Relaxed structures: P-3m1 PtS2(0001) on R-3m Bi2Se3(0001)

4 cells of PtS2(0001) on 3 of Bi2Se3(0001), with [2-1-10] along [10-10]; the film is strained by +1.0% and +1.0% in the plane and −1.6% along its normal. The learned potential PET-MAD placed the film on the substrate, for up to three pairs of terminations. DFT then relaxed up to 6 Å on each side of the interface, with the rest of the substrate held and the rest of the film rigid, and the same atoms of each slab alone.

The interface (18 Bi, 20 Pt, 40 S and 27 Se atoms), relaxed in r2SCAN+rVV10:
105
Lattice="0 7.1838 0 -6.2213 -3.5919 0 0 0 67.2" pbc="T T F"
Se -6.213 -3.585 7.616
Se -4.139 0.007 7.616
Se -2.066 3.599 7.616
Bi -4.141 -2.388 9.155
Bi -6.215 1.204 9.155
Bi -2.067 1.204 9.155
Se -6.216 -1.194 11.091
Se -2.069 -1.194 11.091
Se -4.143 2.398 11.091
Bi -4.148 0 13.01
Bi 0 0 13.01
Bi -2.074 3.592 13.01
Se -4.148 -2.395 14.569
Se -2.074 1.197 14.569
Se 0 4.789 14.569
Se -2.074 -1.197 17.316
Se -4.148 2.395 17.316
Se 0 2.395 17.316
Bi -4.148 0 18.874
Bi 0 0 18.874
Bi -2.074 3.592 18.874
Se -4.148 -2.395 20.81
Se -2.074 1.197 20.81
Se 0 4.789 20.81
Bi -2.074 -1.197 22.745
Bi -4.148 2.395 22.745
Bi 0 2.395 22.745
Se -4.148 0 24.304
Se 0 0 24.304
Se -2.074 3.592 24.304
Se -4.148 -2.395 27.051
Se -2.074 1.197 27.051
Se 0 4.789 27.051
Bi -2.074 -1.197 28.609
Bi -4.148 2.395 28.609
Bi 0 2.395 28.609
Se -4.147 0.015 30.532
Se -0.018 -0.011 30.531
Se -2.061 3.583 30.539
Bi -4.155 4.784 32.433
Bi -2.075 1.199 32.466
Bi -0.002 4.78 32.467
Se -6.207 -1.211 34.013
Se -4.141 2.428 34.003
Se -2.104 5.955 33.985
S -4.587 -2.268 37.135
S -4.601 1.308 37.148
S -1.489 3.128 37.138
S -1.47 -0.459 37.153
Pt -5.632 -0.475 38.358
Pt -2.52 1.327 38.357
Pt -5.626 3.12 38.359
Pt -2.518 4.92 38.356
S -3.558 -0.469 39.555
S -0.448 1.32 39.554
S -3.552 3.125 39.554
S -0.443 4.916 39.555
S -4.591 -2.267 42.152
S -1.48 -0.471 42.152
S -4.591 1.325 42.152
S -1.48 3.121 42.152
Pt -5.629 -0.469 43.358
Pt -2.518 1.327 43.358
Pt -5.629 3.123 43.358
Pt -2.518 4.919 43.358
S -3.555 -0.469 44.561
S -0.444 1.327 44.561
S -3.555 3.123 44.561
S -0.444 4.919 44.561
S -4.591 -2.267 47.166
S -1.48 -0.471 47.166
S -4.591 1.325 47.166
S -1.48 3.121 47.166
Pt -5.629 -0.469 48.372
Pt -2.518 1.327 48.372
Pt -5.629 3.123 48.372
Pt -2.518 4.919 48.372
S -3.555 -0.469 49.575
S -0.444 1.327 49.575
S -3.555 3.123 49.575
S -0.444 4.919 49.575
S -4.591 -2.267 52.18
S -1.48 -0.471 52.18
S -4.591 1.325 52.18
S -1.48 3.121 52.18
Pt -5.629 -0.469 53.386
Pt -2.518 1.327 53.386
Pt -5.629 3.123 53.386
Pt -2.518 4.919 53.386
S -3.555 -0.469 54.589
S -0.444 1.327 54.589
S -3.555 3.123 54.589
S -0.444 4.919 54.589
S -4.591 -2.271 57.196
S -1.481 -0.475 57.196
S -4.591 1.321 57.196
S -1.481 3.117 57.196
Pt -5.629 -0.476 58.39
Pt -2.518 1.32 58.39
Pt -5.629 3.116 58.39
Pt -2.518 4.912 58.39
S -3.555 -0.475 59.605
S -0.445 1.321 59.605
S -3.555 3.117 59.605
S -0.445 4.913 59.605

The strained slab of P-3m1 PtS2(0001) alone (20 Pt and 40 S atoms), relaxed in r2SCAN+rVV10:
60
Lattice="0 7.1838 0 -6.2213 -3.5919 0 0 0 35.84" pbc="T T F"
S -4.592 -2.273 6.688
S -1.481 -0.477 6.688
S -4.592 1.319 6.688
S -1.481 3.115 6.688
Pt -5.628 -0.478 7.904
Pt -2.518 1.318 7.904
Pt -5.628 3.114 7.904
Pt -2.518 4.91 7.904
S -3.554 -0.478 9.099
S -0.444 1.318 9.099
S -3.554 3.114 9.099
S -0.444 4.91 9.099
S -4.59 -2.265 11.699
S -1.479 -0.469 11.699
S -4.59 1.327 11.699
S -1.479 3.123 11.699
Pt -5.628 -0.467 12.904
Pt -2.517 1.329 12.904
Pt -5.628 3.125 12.904
Pt -2.517 4.921 12.904
S -3.554 -0.467 14.107
S -0.443 1.329 14.107
S -3.554 3.125 14.107
S -0.443 4.921 14.107
S -4.59 -2.265 16.713
S -1.479 -0.469 16.713
S -4.59 1.327 16.713
S -1.479 3.123 16.713
Pt -5.628 -0.467 17.918
Pt -2.517 1.329 17.918
Pt -5.628 3.125 17.918
Pt -2.517 4.921 17.918
S -3.554 -0.467 19.121
S -0.443 1.329 19.121
S -3.554 3.125 19.121
S -0.443 4.921 19.121
S -4.59 -2.265 21.727
S -1.479 -0.469 21.727
S -4.59 1.327 21.727
S -1.479 3.123 21.727
Pt -5.628 -0.467 22.932
Pt -2.517 1.329 22.932
Pt -5.628 3.125 22.932
Pt -2.517 4.921 22.932
S -3.554 -0.467 24.135
S -0.443 1.329 24.135
S -3.554 3.125 24.135
S -0.443 4.921 24.135
S -4.59 -2.269 26.743
S -1.48 -0.473 26.743
S -4.59 1.323 26.743
S -1.48 3.119 26.743
Pt -5.628 -0.474 27.936
Pt -2.517 1.322 27.936
Pt -5.628 3.118 27.936
Pt -2.517 4.914 27.936
S -3.554 -0.473 29.152
S -0.444 1.323 29.152
S -3.554 3.119 29.152
S -0.444 4.915 29.152
